Relaxed crystal structures

LiBiMg4Te3 (R3m), relaxed in r2SCAN+rVV10:
{"group": "R3m", "cell": {"a": 9.25, "c": 11.327}, "sites": [["Bi", "3a", 0, 0, 0], ["Te", "9b", 0.1681, -0.1681, 0.3311], ["Mg", "3a", 0, 0, 0.245], ["Mg", "9b", -0.1637, 0.1637, 0.9163], ["Li", "3a", 0, 0, 0.7555]]}

Ba6Bi2Mg2Te5 (R-3m), relaxed in r2SCAN+rVV10:
{"group": "R-3m", "cell": {"a": 4.923, "c": 85.944}, "sites": [["Mg", "6c", 0, 0, 0.3216], ["Bi", "6c", 0, 0, 0.3558], ["Ba", "6c", 0, 0, 0.0477], ["Te", "6c", 0, 0, 0.2619], ["Ba", "6c", 0, 0, 0.4286], ["Te", "6c", 0, 0, 0.1191], ["Ba", "6c", 0, 0, 0.1905], ["Te", "3b", 0, 0, 0.5]]}

LiSr4BiTe3 (Pbcm), relaxed in r2SCAN+rVV10:
{"group": "Pbcm", "cell": {"a": 9.51, "b": 8.253, "c": 15.951}, "sites": [["Te", "4c", 0.1313, 0.25, 0], ["Te", "4c", 0.6188, 0.25, 0], ["Sr", "8e", 0.1278, 0.5915, 0.1176], ["Sr", "8e", 0.6219, 0.5746, 0.1208], ["Bi", "4d", 0.1249, 0.9217, 0.25], ["Te", "4d", 0.6274, 0.9102, 0.25], ["Li", "4d", 0.1234, 0.2543, 0.25]]}

LiBa4BiTe3 (Pbcm), relaxed in r2SCAN+rVV10:
{"group": "Pbcm", "cell": {"a": 9.922, "b": 8.603, "c": 16.92}, "sites": [["Te", "4c", 0.1324, 0.25, 0], ["Te", "4c", 0.6173, 0.25, 0], ["Ba", "8e", 0.1283, 0.5918, 0.1172], ["Ba", "8e", 0.6216, 0.5736, 0.1215], ["Bi", "4d", 0.1201, 0.925, 0.25], ["Te", "4d", 0.6332, 0.9059, 0.25], ["Li", "4d", 0.1218, 0.2537, 0.25]]}
